Relaxed surfaces of Ga4Al2O9 (C2/m)

Miller indices refer to the conventional cell with roughly a = 12.1 Å, b = 9.0 Å, c = 5.7 Å, beta = 104.0°. A slab's termination, or an adsorbate's site, needn't be the most stable one. Unless it was free, the lattice is the bulk crystal's, which may come from another functional.

A (100) slab (8 Al, 16 Ga and 36 O atoms), relaxed in r2SCAN:
60
Lattice="5.7509 0 0 0 8.9542 0 0 0 23.9206" pbc="T T F"
O 0.209 2.918 7.026
O 2.657 2.919 7.011
O 0.209 6.036 7.026
O 2.657 6.035 7.011
O 0.22 0 7.073
O 2.642 0 7.053
Al 1.434 1.469 7.31
Ga 1.436 4.477 7.266
Al 1.434 7.486 7.31
Ga 4.301 0 7.907
Ga 4.306 2.953 7.871
Ga 4.306 6.001 7.871
O 4.295 4.477 8.914
O 4.29 1.49 9.009
O 4.29 7.464 9.009
O 1.455 1.485 9.115
O 1.455 7.469 9.115
O 1.458 4.477 9.157
Ga 1.414 0 10.18
Ga 1.433 2.967 10.18
Ga 1.433 5.987 10.18
Ga 4.389 4.477 10.845
Al 4.363 1.48 10.88
Al 4.363 7.474 10.88
O 3.059 0 11.046
O 5.537 0 11.005
O 5.56 2.933 10.999
O 5.56 6.022 10.999
O 3.043 2.945 11.087
O 3.043 6.009 11.087
O 4.183 1.532 12.834
O 4.183 7.422 12.834
O 1.666 1.545 12.921
O 1.689 4.477 12.916
O 4.167 4.477 12.875
O 1.666 7.41 12.921
Al 2.863 2.997 13.041
Al 2.863 5.957 13.041
Ga 2.837 0 13.076
Ga 0.043 1.51 13.74
Ga 0.062 4.477 13.741
Ga 0.043 7.444 13.74
O 0.017 0 14.764
O 0.02 2.992 14.806
O 0.02 5.962 14.806
O 2.936 2.987 14.911
O 2.936 5.967 14.911
O 2.931 0 15.007
Ga 2.92 1.524 16.049
Ga 2.925 4.477 16.013
Ga 2.92 7.43 16.049
Al 0.041 3.009 16.61
Al 0.041 5.946 16.61
Ga 0.039 0 16.655
O 1.255 4.477 16.847
O 1.266 1.559 16.895
O 4.569 1.558 16.909
O 4.585 4.477 16.868
O 1.266 7.396 16.895
O 4.569 7.396 16.909
